Relaxed crystal structures

B7O6N3 (Cm), relaxed in r2SCAN+rVV10:
{"group": "Cm", "cell": {"a": 4.34, "b": 7.523, "c": 9.271, "beta": 100.7}, "sites": [["N", "2a", 0, 0, 0], ["N", "4b", 0, 0.3333, 0.0001], ["B", "2a", 0.6677, 0, 0], ["B", "4b", 0.666, 0.3339, -0.0001], ["B", "4b", 0.1353, 0.3338, 0.338], ["O", "2a", 0.7574, 0, 0.3327], ["O", "4b", 0.8238, 0.3122, 0.3413], ["B", "4b", 0.8657, 0.3338, 0.6619], ["O", "2a", 0.4917, 0, 0.6642], ["O", "4b", 0.553, 0.3121, 0.6608]]}

B4O3N2 (P21/m), relaxed in r2SCAN+rVV10:
{"group": "P2_1/m", "cell": {"a": 4.321, "b": 6.11, "c": 6.602, "beta": 109.14}, "sites": [["O", "2e", 0.1016, 0.25, 0.796], ["O", "2e", 0.658, 0.25, 0.0127], ["O", "2e", 0.4421, 0.25, 0.5792], ["B", "2e", 0.3332, 0.25, -0.004], ["B", "2e", 0.135, 0.25, 0.5968], ["B", "2e", 0.9182, 0.25, 0.1989], ["B", "2e", 0.513, 0.25, 0.3919], ["N", "2e", 0.2479, 0.25, 0.19], ["N", "2e", 0.854, 0.25, 0.4017]]}

B4O3N2 (Cm), relaxed in r2SCAN+rVV10:
{"group": "Cm", "cell": {"a": 4.316, "b": 12.466, "c": 3.519, "beta": 117.64}, "sites": [["O", "2a", 0.2036, 0, 0], ["O", "4b", 0.649, 0.1081, -0.0134], ["B", "4b", 0.3355, 0.099, -0.0062], ["B", "4b", 0.8163, 0.2014, -0.0073], ["N", "4b", 0.1525, 0.197, -0.0069]]}

B4O3N2 (P1), relaxed in r2SCAN+rVV10:
{"group": "P1", "cell": {"a": 4.319, "b": 6.597, "c": 4.234, "alpha": 63.21, "beta": 70.03, "gamma": 109.1}, "sites": [["O", "1a", 0.2036, 0, 0], ["O", "1a", 0.7544, 0.2114, 0.0127], ["O", "1a", 0.5384, 0.779, 0.0114], ["B", "1a", 0.4328, 0.1969, 0.0065], ["B", "1a", 0.236, 0.7997, 0.0026], ["B", "1a", 0.0172, 0.4006, 0.0066], ["B", "1a", 0.612, 0.5937, 0.0074], ["N", "1a", 0.3481, 0.3919, 0.0054], ["N", "1a", 0.9534, 0.6034, 0.0061]]}

B4O3N2 (C2/c), relaxed in r2SCAN+rVV10:
{"group": "C2/c", "cell": {"a": 12.474, "b": 4.32, "c": 7.935, "beta": 129.72}, "sites": [["O", "4e", 0, 0.2027, 0.25], ["O", "8f", 0.1064, 0.6512, 0.245], ["B", "8f", 0.0994, 0.335, 0.249], ["B", "8f", 0.2011, 0.817, 0.2485], ["N", "8f", 0.1983, 0.1521, 0.2529]]}

B4O3N2 (Fmm2), relaxed in r2SCAN+rVV10:
{"group": "Fmm2", "cell": {"a": 21.819, "b": 2.448, "c": 6.481}, "sites": [["O", "4a", 0, 0, 0.0615], ["B", "8d", 0.0594, 0, -0.0005], ["N", "8d", 0.0921, 0, 0.4683], ["B", "8d", 0.1557, 0, 0.4035], ["O", "8d", 0.1842, 0, 0.8704]]}

B4O3N2 (P1), relaxed in r2SCAN+rVV10:
{"group": "P1", "cell": {"a": 4.319, "b": 6.587, "c": 3.532, "alpha": 62.25, "beta": 103.73, "gamma": 109}, "sites": [["O", "1a", 0.2036, 0, 0], ["O", "1a", 0.7611, 0.2179, -0.0109], ["O", "1a", 0.5418, 0.7892, -0.0244], ["B", "1a", 0.4379, 0.1994, -0.0039], ["B", "1a", 0.2349, 0.8039, -0.0149], ["B", "1a", 0.0192, 0.4035, -0.0064], ["B", "1a", 0.6162, 0.6005, -0.0146], ["N", "1a", 0.3517, 0.3947, -0.0033], ["N", "1a", 0.9559, 0.6073, -0.0086]]}
